Relaxed structures from a DFT study of one NO molecule in organosilicate glass (SiCOH) with CH2 as a quarter of its bridges (modelled as Si32C16O48H32)

They can include metastable forms, forms that only their symmetry keeps from distorting, and reference structures, such as a clean host or a free molecule. Many lattices were held, and may come from another functional. Learned potentials proposed many of the starting structures, and made any amorphous part.

A cell of the film with one added NO (16 C, 32 H, 1 N, 49 O and 32 Si atoms, net moment 1 μB), relaxed in r2SCAN+rVV10:
130
Lattice="11.7516 0.0653 0.281 0.067 12.158 -0.0849 0.2799 -0.0834 11.991" pbc="T T T"
H 5.155 3.341 0.117
H 4.785 8.03 0.169
C 4.55 11.658 0.163
H 5.149 0.369 0.331
Si 2.787 6.609 0.534
O 1.98 0.647 0.615
C 4.557 7.103 0.71
Si 8.146 7.235 0.74
C 5.251 4.106 0.901
O 7.251 10.428 0.888
Si 1.702 2.181 1.049
O 1.704 7.674 1.147
O 0.154 10.891 1.125
O 2.673 5.239 1.434
H 6.109 3.812 1.522
O 9.415 6.626 1.545
Si 10.3 11.159 1.558
H 9.376 1.306 1.819
O 0.297 2.231 1.814
H 4.736 7.29 1.774
O 7.172 7.99 1.824
Si 4.222 11.021 1.874
O 2.924 2.704 1.979
Si 3.729 4.122 1.965
O 2.689 10.53 1.996
Si 6.738 9.52 2.132
O 5.149 9.723 2.252
O 9.767 9.864 2.425
Si 1.141 10.735 2.432
C 9.828 0.592 2.52
Si 1.132 7.789 2.668
O 4.567 12.157 2.982
Si 10.022 6.51 3.057
O 11.602 6.88 3.085
O 0.702 9.296 3.075
H 9.072 0.382 3.289
Si 11.331 1.408 3.292
O 4.173 4.439 3.503
O 9.837 4.957 3.522
O 7.448 9.904 3.544
C 0.759 0.012 3.632
O 2.351 7.381 3.653
Si 9.011 9.45 3.805
H 1.705 0.498 3.905
C 9.113 7.647 4.201
H 8.082 7.275 4.282
H 0.421 11.797 4.5
Si 4.617 0.491 4.599
O 4.193 2.06 4.632
H 0.411 2.802 4.608
C 11.109 2.585 4.718
H 4.969 6.798 4.699
Si 4.711 3.572 4.759
O 6.339 3.585 4.806
H 7.061 0.747 4.895
Si 10.137 4.142 4.903
O 9.567 10.344 5.043
Si 2.609 7.089 5.223
H 9.585 7.515 5.184
H 6.544 11.325 5.321
C 6.25 0.24 5.433
O 3.559 11.883 5.432
O 1.797 5.714 5.543
H 10.839 1.981 5.596
C 4.401 6.993 5.62
O 8.761 3.781 5.678
O 10.935 5.218 5.852
H 4.721 7.972 5.999
Si 7.223 3.82 6.186
O 4.24 4.237 6.161
O 1.968 8.253 6.177
H 7.175 6.289 6.413
Si 0.531 5.288 6.459
O 11.165 8.898 6.605
Si 10.121 10.136 6.552
Si 4.841 5.636 6.801
O 2.039 1.446 6.914
C 6.699 5.449 6.936
O 10.924 11.504 6.929
Si 3.164 0.282 7.013
O 0.887 3.824 7.03
Si 6.15 0.849 7.203
Si 0.69 8.281 7.178
H 7.878 9.417 7.257
C 6.941 2.506 7.482
O 4.554 0.883 7.605
Si 0.985 2.387 7.696
C 0.318 6.571 7.774
C 8.757 9.828 7.77
O 2.663 11.234 7.829
H 7.933 2.3 7.915
O 11.262 1.761 7.974
H 7.028 5.49 7.982
O 4.098 5.84 8.243
O 6.921 11.953 8.168
H 6.363 2.969 8.297
Si 10.877 0.245 8.371
H 9.116 9.036 8.441
O 1.006 9.277 8.426
H 11.072 6.584 8.508
H 1.045 6.34 8.565
Si 8.231 11.27 8.812
O 5.207 8.772 8.875
Si 1.587 10.716 8.934
O 9.392 0.194 9.008
O 0.32 11.75 9.011
O 1.424 2.559 9.228
N 6.037 8.451 9.629
O 3.732 3.707 9.798
Si 4.01 5.313 9.778
O 3.375 1.145 10.347
Si 2.654 2.597 10.253
H 2.554 7.214 10.264
O 7.897 10.779 10.328
O 5.484 5.535 10.45
H 3.19 9.807 10.442
H 8.492 7.99 10.472
H 1.732 5.699 10.642
C 2.414 10.578 10.564
C 2.694 6.223 10.724
H 10.055 8.226 11.259
H 1.702 10.192 11.305
Si 3.247 12.058 11.331
C 8.971 8.327 11.4
H 5.377 10.832 11.564
O 1.996 2.993 11.683
Si 8.586 10.13 11.65
Si 5.903 5.647 12.043
O 7.507 5.966 12.101
O 9.929 10.959 12.056

A cell of the film with one added NO (16 C, 32 H, 1 N, 49 O and 32 Si atoms, net moment 1 μB), relaxed in r2SCAN+rVV10:
130
Lattice="11.7516 0.0653 0.281 0.067 12.158 -0.0849 0.2799 -0.0834 11.991" pbc="T T T"
H 5.134 3.321 0.145
O 7.231 6.013 0.163
H 4.803 8.014 0.179
C 4.561 11.654 0.168
H 5.167 0.36 0.329
Si 2.796 6.608 0.541
O 1.991 0.65 0.612
C 4.568 7.091 0.724
Si 8.137 7.227 0.755
C 5.236 4.085 0.929
O 7.255 10.43 0.903
Si 1.698 2.182 1.044
O 1.714 7.679 1.15
O 0.16 10.883 1.127
O 2.668 5.243 1.446
O 9.43 6.653 1.545
H 6.089 3.783 1.552
Si 10.305 11.142 1.561
H 9.375 1.29 1.804
O 0.279 2.222 1.784
H 4.745 7.283 1.787
O 7.17 7.99 1.84
Si 4.229 11.025 1.879
O 2.894 2.709 2.005
Si 3.711 4.118 1.988
O 2.696 10.536 1.999
Si 6.742 9.521 2.147
O 5.153 9.727 2.266
O 9.776 9.856 2.442
Si 1.148 10.737 2.435
C 9.825 0.581 2.511
Si 1.143 7.792 2.671
O 4.506 0.01 3.067
Si 10.032 6.519 3.058
O 11.612 6.885 3.09
O 0.716 9.298 3.082
H 9.066 0.373 3.278
Si 11.327 1.405 3.276
O 4.152 4.437 3.526
O 9.845 4.963 3.515
C 0.759 0.018 3.626
O 7.454 9.903 3.558
O 2.361 7.379 3.655
Si 9.016 9.447 3.82
H 1.702 0.508 3.902
C 9.121 7.644 4.212
H 8.092 7.268 4.296
H 0.415 11.807 4.493
Si 4.624 0.49 4.603
O 4.195 2.058 4.65
H 0.422 2.809 4.574
C 11.118 2.589 4.699
H 4.969 6.766 4.687
Si 4.709 3.571 4.776
O 6.339 3.589 4.804
H 7.072 0.733 4.898
Si 10.145 4.143 4.893
O 9.569 10.34 5.059
Si 2.618 7.082 5.224
H 9.598 7.51 5.193
H 6.542 11.317 5.331
C 6.256 0.235 5.437
O 3.568 11.875 5.433
O 1.803 5.708 5.543
H 10.861 1.987 5.583
C 4.412 6.981 5.611
O 8.768 3.774 5.663
O 10.942 5.211 5.851
H 4.742 7.965 5.967
Si 7.233 3.818 6.179
O 4.253 4.235 6.184
O 1.979 8.246 6.18
H 7.194 6.288 6.398
Si 0.537 5.284 6.46
O 11.174 8.898 6.614
Si 10.127 10.134 6.566
Si 4.862 5.64 6.806
O 2.044 1.444 6.902
C 6.72 5.451 6.928
O 10.93 11.504 6.935
Si 3.17 0.282 7.01
O 0.895 3.824 7.039
Si 6.157 0.85 7.204
Si 0.702 8.279 7.182
H 7.887 9.412 7.284
C 6.95 2.506 7.478
O 4.559 0.884 7.603
Si 0.996 2.383 7.695
C 0.324 6.568 7.774
C 8.767 9.829 7.791
O 2.668 11.24 7.833
H 7.942 2.299 7.909
O 11.271 1.76 7.975
H 7.058 5.495 7.972
O 6.925 11.955 8.172
H 6.374 2.972 8.293
O 4.14 5.864 8.258
Si 10.884 0.246 8.375
O 1.022 9.273 8.43
H 11.076 6.582 8.503
N 5.148 8.833 8.514
H 9.131 9.042 8.467
H 1.046 6.333 8.568
Si 8.237 11.278 8.824
Si 1.595 10.716 8.937
O 9.397 0.204 9.011
O 0.323 11.745 9.016
O 1.443 2.539 9.227
O 5.596 8.731 9.586
O 3.739 3.712 9.78
Si 4.034 5.315 9.786
Si 2.674 2.596 10.249
H 2.577 7.217 10.27
O 7.902 10.807 10.344
O 3.404 1.149 10.353
O 5.502 5.509 10.476
H 8.322 7.996 10.495
H 3.184 9.799 10.466
H 1.753 5.701 10.637
C 2.42 10.584 10.568
C 2.714 6.224 10.728
H 9.956 8.173 11.137
H 1.697 10.218 11.31
Si 3.262 12.061 11.332
C 8.894 8.311 11.379
H 5.379 10.821 11.57
O 2.018 2.997 11.68
Si 8.576 10.125 11.655
Si 5.906 5.62 12.071
O 9.941 10.916 12.059

A cell of the film with one added NO (16 C, 32 H, 1 N, 49 O and 32 Si atoms, net moment 1 μB), relaxed in r2SCAN+rVV10:
130
Lattice="11.7516 0.0653 0.281 0.067 12.158 -0.0849 0.2799 -0.0834 11.991" pbc="T T T"
H 5.152 3.312 0.148
O 7.24 6.011 0.149
H 4.808 8.003 0.15
C 4.556 11.674 0.176
H 5.141 0.396 0.352
Si 2.801 6.601 0.539
O 1.982 0.65 0.618
C 4.575 7.086 0.708
Si 8.139 7.226 0.754
C 5.251 4.078 0.93
O 7.259 10.428 0.913
Si 1.702 2.182 1.056
O 0.158 10.882 1.134
O 1.725 7.674 1.154
O 2.681 5.237 1.445
O 9.428 6.645 1.545
H 6.103 3.781 1.555
Si 10.304 11.147 1.57
H 9.383 1.298 1.809
O 0.287 2.228 1.802
H 4.759 7.292 1.767
O 7.167 7.984 1.837
Si 4.228 11.026 1.883
O 2.908 2.703 2.008
Si 3.725 4.114 1.987
O 2.695 10.536 2
Si 6.739 9.515 2.151
O 5.15 9.723 2.259
Si 1.148 10.734 2.44
C 9.829 0.587 2.518
O 9.773 9.864 2.454
Si 1.147 7.786 2.673
O 4.572 12.157 2.996
Si 10.035 6.513 3.058
O 11.614 6.88 3.083
O 0.718 9.293 3.084
H 9.066 0.383 3.282
Si 11.33 1.406 3.288
O 4.167 4.44 3.522
O 9.849 4.958 3.516
C 0.761 0.014 3.634
O 7.447 9.89 3.565
O 2.357 7.372 3.666
Si 9.012 9.444 3.828
H 1.706 0.503 3.905
C 9.124 7.639 4.212
H 8.095 7.261 4.293
H 0.422 11.803 4.503
Si 4.621 0.492 4.613
O 4.195 2.061 4.646
H 0.423 2.806 4.592
C 11.119 2.587 4.713
H 4.97 6.8 4.707
Si 4.715 3.572 4.774
O 6.344 3.584 4.808
H 7.065 0.75 4.9
Si 10.147 4.143 4.898
O 9.554 10.335 5.074
Si 2.612 7.083 5.237
H 9.598 7.503 5.193
H 6.551 11.328 5.331
C 6.256 0.244 5.442
O 3.562 11.888 5.448
H 10.857 1.986 5.596
O 1.802 5.709 5.562
C 4.405 6.992 5.631
O 8.769 3.776 5.667
O 10.94 5.218 5.852
H 4.723 7.973 6.007
Si 7.235 3.82 6.184
O 4.253 4.238 6.178
O 1.967 8.247 6.189
H 7.191 6.29 6.396
Si 0.529 5.285 6.47
O 11.164 8.891 6.62
Si 10.12 10.129 6.577
Si 4.86 5.638 6.811
O 2.051 1.449 6.947
C 6.719 5.453 6.928
O 10.927 11.497 6.947
Si 3.175 0.283 7.031
O 0.881 3.82 7.043
Si 6.163 0.854 7.212
Si 0.691 8.276 7.192
H 7.894 9.386 7.322
C 6.952 2.512 7.486
O 4.568 0.882 7.618
Si 0.984 2.387 7.714
C 0.313 6.565 7.788
C 8.773 9.822 7.813
O 2.676 11.229 7.842
H 7.942 2.311 7.925
O 11.264 1.756 7.985
H 7.058 5.498 7.971
O 6.941 11.96 8.172
H 6.371 2.98 8.297
O 4.132 5.846 8.259
Si 10.884 0.24 8.387
O 1.012 9.275 8.437
H 11.063 6.578 8.513
H 9.157 9.05 8.495
H 1.031 6.329 8.585
Si 8.238 11.274 8.838
Si 1.597 10.712 8.944
O 9.405 0.192 9.035
O 0.334 11.751 9.024
O 1.406 2.569 9.252
O 3.733 3.698 9.781
Si 4.033 5.302 9.786
O 3.366 1.139 10.343
Si 2.656 2.597 10.256
H 2.574 7.2 10.267
O 7.893 10.803 10.356
O 5.505 5.486 10.472
H 8.353 7.997 10.493
H 3.203 9.802 10.457
N 10.37 4.05 10.598
H 1.753 5.686 10.644
C 2.426 10.573 10.574
C 2.714 6.211 10.73
H 9.975 8.181 11.162
O 11.111 4.617 11.295
H 1.714 10.186 11.316
Si 3.251 12.059 11.337
C 8.908 8.314 11.387
H 5.398 10.863 11.573
O 2.02 2.999 11.694
Si 8.578 10.127 11.664
Si 5.914 5.61 12.063
O 9.94 10.922 12.068

A cell of the film with one added NO (16 C, 32 H, 1 N, 49 O and 32 Si atoms, net moment 1 μB), relaxed in r2SCAN+rVV10:
130
Lattice="11.7516 0.0653 0.281 0.067 12.158 -0.0849 0.2799 -0.0834 11.991" pbc="T T T"
H 5.131 3.315 0.152
O 7.24 6.007 0.165
H 4.809 8.003 0.154
C 4.559 11.673 0.175
H 5.139 0.398 0.35
Si 2.802 6.602 0.544
O 1.986 0.648 0.62
C 4.576 7.087 0.714
Si 8.142 7.224 0.76
C 5.244 4.078 0.936
O 7.257 10.43 0.91
Si 1.701 2.181 1.055
O 0.156 10.885 1.131
O 1.726 7.677 1.155
O 2.678 5.241 1.454
O 9.436 6.653 1.55
H 6.097 3.768 1.554
Si 10.302 11.15 1.569
H 9.374 1.301 1.826
O 0.284 2.224 1.799
H 4.757 7.297 1.773
O 7.171 7.987 1.841
Si 4.228 11.026 1.881
O 2.902 2.704 2.012
Si 3.719 4.115 1.995
O 2.695 10.533 1.995
Si 6.741 9.518 2.151
O 5.152 9.725 2.263
O 9.773 9.863 2.449
Si 1.149 10.737 2.436
C 9.826 0.585 2.525
Si 1.151 7.792 2.676
O 4.568 12.16 2.992
Si 10.04 6.517 3.062
O 11.62 6.883 3.092
O 0.717 9.298 3.082
H 9.071 0.374 3.294
Si 11.331 1.406 3.288
O 4.16 4.438 3.532
O 9.852 4.962 3.517
C 0.766 0.017 3.63
O 7.45 9.896 3.565
O 2.367 7.385 3.664
Si 9.015 9.446 3.827
H 1.711 0.51 3.894
C 9.126 7.642 4.214
H 8.097 7.264 4.292
H 0.434 11.806 4.502
Si 4.62 0.49 4.611
H 0.424 2.806 4.591
O 4.19 2.057 4.652
C 11.12 2.587 4.711
H 4.978 6.781 4.708
Si 4.71 3.567 4.781
O 6.339 3.58 4.811
H 7.063 0.755 4.894
Si 10.147 4.142 4.897
O 9.562 10.338 5.07
Si 2.621 7.083 5.233
H 9.597 7.508 5.197
H 6.557 11.329 5.319
C 6.257 0.243 5.435
O 3.566 11.878 5.446
O 1.803 5.71 5.545
H 10.857 1.986 5.594
C 4.413 6.983 5.63
O 8.768 3.775 5.664
O 10.94 5.214 5.855
H 4.737 7.965 6
Si 7.235 3.814 6.184
O 4.252 4.232 6.187
O 1.982 8.245 6.192
H 7.194 6.283 6.405
Si 0.537 5.281 6.461
O 11.178 8.893 6.611
Si 10.132 10.13 6.573
Si 4.862 5.633 6.817
O 2.05 1.437 6.94
C 6.72 5.445 6.934
O 10.936 11.499 6.944
Si 3.178 0.275 7.029
O 0.894 3.815 7.027
Si 6.165 0.846 7.208
Si 0.701 8.275 7.188
H 7.912 9.368 7.323
C 6.958 2.502 7.484
O 4.57 0.876 7.615
Si 0.993 2.385 7.708
C 0.326 6.562 7.78
C 8.788 9.816 7.811
O 2.68 11.222 7.842
H 7.951 2.294 7.914
O 11.271 1.757 7.985
H 7.057 5.486 7.978
O 6.944 11.946 8.16
H 6.384 2.967 8.302
O 4.137 5.844 8.266
Si 10.89 0.241 8.385
O 1.014 9.271 8.437
H 11.079 6.573 8.512
H 9.181 9.051 8.496
H 1.051 6.328 8.572
Si 8.243 11.269 8.83
Si 1.6 10.709 8.944
O 9.408 0.189 9.027
O 0.337 11.748 9.023
O 1.425 2.573 9.241
O 3.747 3.696 9.792
Si 4.041 5.3 9.793
O 3.371 1.137 10.344
Si 2.663 2.596 10.257
H 2.57 7.193 10.271
O 7.897 10.8 10.35
O 5.512 5.489 10.48
H 8.339 7.996 10.499
H 3.203 9.799 10.462
C 2.427 10.571 10.575
H 1.76 5.673 10.651
C 2.717 6.206 10.736
O 7.441 1.768 10.97
H 9.966 8.177 11.153
H 1.713 10.188 11.317
Si 3.254 12.058 11.337
C 8.902 8.312 11.388
N 8.413 2.095 11.525
H 5.403 10.864 11.57
O 2.021 2.997 11.693
Si 8.577 10.125 11.662
Si 5.914 5.611 12.074
O 9.935 10.929 12.067

A cell of the film with one added NO (16 C, 32 H, 1 N, 49 O and 32 Si atoms, net moment 1 μB), relaxed in r2SCAN+rVV10:
130
Lattice="11.7516 0.0653 0.281 0.067 12.158 -0.0849 0.2799 -0.0834 11.991" pbc="T T T"
H 5.136 3.313 0.162
O 7.238 6.011 0.166
H 4.806 8.005 0.153
C 4.558 11.666 0.171
H 5.147 0.385 0.338
Si 2.8 6.604 0.543
O 1.989 0.648 0.619
C 4.573 7.09 0.714
Si 8.139 7.23 0.759
C 5.244 4.082 0.941
O 7.256 10.436 0.914
Si 1.701 2.18 1.053
O 0.156 10.885 1.134
O 1.724 7.679 1.154
O 2.675 5.242 1.453
O 9.435 6.66 1.547
H 6.095 3.778 1.565
Si 10.302 11.149 1.573
H 9.369 1.297 1.829
O 0.283 2.222 1.796
H 4.754 7.301 1.773
O 7.168 7.991 1.841
Si 4.227 11.028 1.879
O 2.9 2.706 2.011
Si 3.716 4.117 1.996
O 2.695 10.534 1.997
Si 6.739 9.522 2.154
O 5.151 9.728 2.266
Si 1.149 10.738 2.438
C 9.825 0.584 2.529
O 9.773 9.863 2.454
Si 1.151 7.793 2.675
O 4.5 0.007 3.073
Si 10.039 6.52 3.06
O 11.619 6.886 3.091
O 0.717 9.298 3.085
H 9.073 0.373 3.301
Si 11.331 1.406 3.287
O 4.154 4.44 3.534
O 9.854 4.963 3.513
C 0.766 0.019 3.632
O 7.449 9.897 3.568
O 2.368 7.384 3.662
Si 9.012 9.445 3.83
H 1.711 0.511 3.897
C 9.123 7.641 4.215
H 8.095 7.261 4.291
H 0.433 11.808 4.503
Si 4.62 0.492 4.607
H 0.425 2.81 4.587
O 4.188 2.059 4.651
C 11.121 2.59 4.708
H 4.98 6.782 4.708
Si 4.708 3.569 4.781
O 6.337 3.584 4.808
H 7.063 0.758 4.888
Si 10.148 4.144 4.894
O 9.556 10.335 5.076
Si 2.622 7.083 5.23
H 9.594 7.505 5.197
H 6.558 11.331 5.313
C 6.258 0.246 5.43
O 3.569 11.877 5.443
O 1.804 5.709 5.542
H 10.86 1.99 5.593
C 4.413 6.983 5.629
O 8.767 3.777 5.658
O 10.941 5.214 5.853
H 4.736 7.965 5.999
Si 7.235 3.816 6.18
O 4.252 4.233 6.188
O 1.983 8.244 6.189
H 7.194 6.285 6.403
Si 0.539 5.28 6.458
O 11.178 8.889 6.609
Si 10.132 10.126 6.576
Si 4.862 5.634 6.817
O 2.056 1.437 6.939
C 6.721 5.446 6.932
O 10.937 11.496 6.943
Si 3.182 0.273 7.027
O 0.898 3.814 7.023
Si 6.169 0.846 7.203
Si 0.702 8.273 7.186
H 7.92 9.357 7.342
C 6.957 2.504 7.479
O 4.575 0.872 7.614
Si 0.996 2.384 7.705
C 0.328 6.56 7.778
C 8.795 9.813 7.823
O 2.683 11.22 7.839
H 7.948 2.299 7.915
O 11.275 1.756 7.979
H 7.06 5.487 7.975
O 6.952 11.944 8.15
H 6.378 2.967 8.294
O 4.138 5.846 8.266
Si 10.894 0.241 8.382
O 1.014 9.27 8.434
H 11.081 6.571 8.51
H 9.196 9.055 8.511
H 1.053 6.325 8.569
Si 8.247 11.272 8.831
Si 1.602 10.708 8.941
O 9.412 0.192 9.025
O 0.341 11.749 9.019
O 1.425 2.571 9.239
O 3.745 3.696 9.79
Si 4.04 5.3 9.793
O 3.371 1.136 10.342
Si 2.664 2.595 10.255
H 2.569 7.193 10.269
O 7.897 10.819 10.356
O 5.51 5.487 10.482
H 8.323 8.004 10.499
H 3.199 9.796 10.464
H 1.759 5.673 10.65
C 2.425 10.57 10.574
C 2.716 6.206 10.734
N 7.431 1.717 11.055
H 9.955 8.182 11.142
H 1.708 10.19 11.314
Si 3.254 12.056 11.335
C 8.892 8.319 11.385
O 8.445 2.067 11.509
H 5.393 10.849 11.569
O 2.021 2.995 11.691
Si 8.574 10.133 11.665
Si 5.912 5.613 12.076
O 9.936 10.928 12.07

A cell of the film with one added NO (16 C, 32 H, 1 N, 49 O and 32 Si atoms, net moment 1 μB), relaxed in r2SCAN+rVV10:
130
Lattice="11.7516 0.0653 0.281 0.067 12.158 -0.0849 0.2799 -0.0834 11.991" pbc="T T T"
H 5.148 3.313 0.145
H 4.813 8.003 0.15
O 7.245 6.005 0.152
C 4.562 11.655 0.177
H 5.158 0.368 0.346
Si 2.805 6.603 0.541
O 1.991 0.645 0.626
C 4.58 7.087 0.709
Si 8.146 7.221 0.754
C 5.251 4.078 0.928
O 7.261 10.421 0.908
Si 1.704 2.178 1.057
O 0.163 10.879 1.133
O 1.731 7.676 1.157
O 2.684 5.239 1.448
O 9.436 6.641 1.547
H 6.103 3.777 1.552
Si 10.308 11.141 1.566
H 9.381 1.29 1.814
O 0.288 2.221 1.804
H 4.763 7.295 1.768
O 7.175 7.979 1.838
Si 4.232 11.016 1.885
O 2.908 2.704 2.008
Si 3.726 4.113 1.988
O 2.699 10.527 2.005
Si 6.746 9.51 2.15
O 5.157 9.715 2.266
O 9.778 9.855 2.446
Si 1.151 10.731 2.441
C 9.831 0.579 2.52
Si 1.152 7.786 2.676
O 4.576 12.153 2.993
Si 10.04 6.512 3.061
O 11.621 6.877 3.087
O 0.717 9.291 3.086
H 9.071 0.369 3.285
Si 11.331 1.401 3.29
O 4.17 4.436 3.523
O 9.854 4.957 3.521
C 0.765 0.011 3.634
O 7.455 9.889 3.562
O 2.364 7.375 3.667
Si 9.02 9.443 3.824
H 1.709 0.502 3.904
C 9.131 7.64 4.214
H 8.103 7.261 4.3
H 0.428 11.799 4.504
Si 4.624 0.487 4.61
O 4.197 2.056 4.644
H 0.421 2.796 4.601
C 11.117 2.581 4.715
H 4.973 6.787 4.708
Si 4.716 3.567 4.775
O 6.345 3.578 4.812
H 7.067 0.744 4.905
Si 10.148 4.14 4.903
O 9.565 10.342 5.063
Si 2.617 7.084 5.237
H 9.609 7.506 5.195
H 6.551 11.323 5.334
C 6.256 0.239 5.444
O 3.564 11.882 5.444
H 10.849 1.978 5.595
O 1.802 5.711 5.56
C 4.409 6.986 5.631
O 8.77 3.778 5.673
O 10.942 5.211 5.86
H 4.734 7.966 6.004
Si 7.235 3.816 6.188
O 4.251 4.232 6.178
O 1.977 8.251 6.19
H 7.188 6.284 6.406
Si 0.533 5.29 6.474
O 11.175 8.906 6.612
Si 10.125 10.139 6.57
Si 4.857 5.632 6.813
O 2.041 1.452 6.917
C 6.715 5.446 6.934
O 10.924 11.511 6.942
Si 3.169 0.291 7.021
O 0.886 3.831 7.06
Si 6.157 0.852 7.213
Si 0.697 8.286 7.188
H 7.896 9.394 7.302
C 6.964 2.501 7.486
O 4.56 0.893 7.61
Si 0.989 2.387 7.711
C 0.31 6.578 7.783
C 8.773 9.828 7.8
O 2.667 11.246 7.841
H 7.963 2.279 7.895
O 11.264 1.765 7.987
H 7.05 5.488 7.978
O 6.926 11.955 8.177
H 6.413 2.967 8.318
O 4.127 5.841 8.26
Si 10.878 0.25 8.386
O 1.016 9.281 8.435
H 11.056 6.601 8.5
H 9.153 9.051 8.479
H 1.02 6.342 8.588
Si 8.233 11.274 8.831
Si 1.591 10.722 8.944
O 9.393 0.2 9.024
O 0.321 11.752 9.024
O 1.434 2.541 9.243
N 9.144 4.889 9.621
O 3.74 3.698 9.793
Si 4.036 5.302 9.789
O 9.762 3.95 9.925
Si 2.668 2.591 10.261
H 2.566 7.196 10.269
O 7.899 10.795 10.35
O 3.392 1.141 10.36
H 3.196 9.805 10.449
O 5.509 5.492 10.471
H 8.358 7.984 10.492
C 2.423 10.579 10.572
H 1.758 5.675 10.652
C 2.714 6.209 10.733
H 9.978 8.175 11.158
H 1.711 10.193 11.314
Si 3.26 12.055 11.343
C 8.911 8.308 11.385
H 5.39 10.833 11.574
O 2.016 2.991 11.693
Si 8.582 10.121 11.66
Si 5.917 5.611 12.064
O 9.944 10.917 12.065

A cell of the film with one added NO (16 C, 32 H, 1 N, 49 O and 32 Si atoms, net moment 1 μB), relaxed in r2SCAN+rVV10:
130
Lattice="11.7516 0.0653 0.281 0.067 12.158 -0.0849 0.2799 -0.0834 11.991" pbc="T T T"
H 5.15 3.317 0.146
O 7.242 6.014 0.154
H 4.807 8.007 0.154
C 4.559 11.653 0.181
H 5.155 0.366 0.35
Si 2.802 6.603 0.544
O 1.988 0.645 0.627
C 4.576 7.089 0.712
Si 8.143 7.226 0.76
C 5.252 4.082 0.928
O 7.256 10.425 0.916
Si 1.705 2.179 1.058
O 0.158 10.883 1.137
O 1.727 7.675 1.16
O 2.682 5.239 1.451
H 6.105 3.783 1.552
O 9.433 6.646 1.553
Si 10.304 11.15 1.571
H 9.384 1.301 1.813
O 0.291 2.226 1.809
H 4.759 7.296 1.771
O 7.172 7.983 1.845
Si 4.228 11.016 1.89
O 2.912 2.703 2.007
Si 3.727 4.114 1.988
O 2.694 10.53 2.01
Si 6.741 9.513 2.157
O 5.151 9.716 2.272
Si 1.146 10.733 2.444
C 9.829 0.589 2.521
O 9.773 9.865 2.453
Si 1.148 7.787 2.679
O 4.573 12.155 2.996
Si 10.036 6.516 3.067
O 11.617 6.877 3.092
O 0.712 9.292 3.087
H 9.066 0.384 3.285
Si 11.331 1.407 3.293
O 4.17 4.437 3.525
O 9.845 4.962 3.528
C 0.758 0.013 3.639
O 7.45 9.893 3.569
O 2.36 7.377 3.671
Si 9.016 9.45 3.83
H 1.703 0.499 3.916
C 9.13 7.646 4.22
H 8.102 7.268 4.307
H 0.416 11.8 4.506
Si 4.62 0.488 4.613
O 4.195 2.057 4.647
H 0.421 2.806 4.601
C 11.117 2.588 4.719
H 4.968 6.795 4.713
Si 4.715 3.568 4.777
O 6.344 3.58 4.816
H 7.063 0.742 4.912
Si 10.144 4.144 4.909
O 9.558 10.348 5.07
Si 2.612 7.088 5.242
H 9.609 7.513 5.199
H 6.544 11.322 5.342
C 6.25 0.237 5.45
O 3.558 11.882 5.444
H 10.853 1.984 5.599
O 1.798 5.715 5.565
C 4.404 6.99 5.636
O 8.768 3.776 5.682
O 10.938 5.216 5.864
H 4.727 7.969 6.013
Si 7.232 3.817 6.194
O 4.248 4.234 6.179
O 1.97 8.255 6.192
H 7.184 6.285 6.405
Si 0.528 5.294 6.479
O 11.168 8.913 6.619
Si 10.119 10.147 6.577
Si 4.854 5.634 6.815
O 2.03 1.451 6.91
C 6.711 5.448 6.936
O 10.918 11.519 6.949
Si 3.16 0.292 7.02
O 0.881 3.834 7.063
Si 6.148 0.853 7.218
Si 0.691 8.29 7.191
H 7.892 9.398 7.313
C 6.953 2.503 7.49
O 4.549 0.896 7.611
Si 0.988 2.39 7.712
C 0.308 6.582 7.787
C 8.768 9.836 7.809
O 2.657 11.249 7.843
H 7.95 2.28 7.904
O 11.259 1.773 7.999
H 7.047 5.494 7.979
O 6.917 11.959 8.185
H 6.399 2.97 8.32
O 4.124 5.842 8.262
Si 10.871 0.255 8.394
O 1.009 9.285 8.44
H 11.056 6.599 8.507
H 9.151 9.061 8.489
H 1.024 6.348 8.587
Si 8.225 11.282 8.839
Si 1.585 10.726 8.948
O 9.385 0.209 9.03
O 0.314 11.755 9.031
O 1.443 2.538 9.24
O 9.306 4.515 9.197
O 3.745 3.7 9.798
N 10.061 3.881 9.821
Si 4.035 5.305 9.792
Si 2.673 2.591 10.264
H 2.563 7.196 10.272
O 3.398 1.141 10.365
H 3.192 9.807 10.449
O 7.893 10.802 10.357
O 5.508 5.5 10.473
H 8.356 7.993 10.498
C 2.42 10.581 10.574
H 1.755 5.674 10.653
C 2.711 6.209 10.736
H 9.976 8.186 11.166
H 1.71 10.194 11.317
Si 3.258 12.056 11.346
C 8.909 8.315 11.392
H 5.387 10.832 11.579
O 2.017 2.992 11.694
Si 8.577 10.128 11.667
Si 5.916 5.616 12.065
O 9.938 10.925 12.07
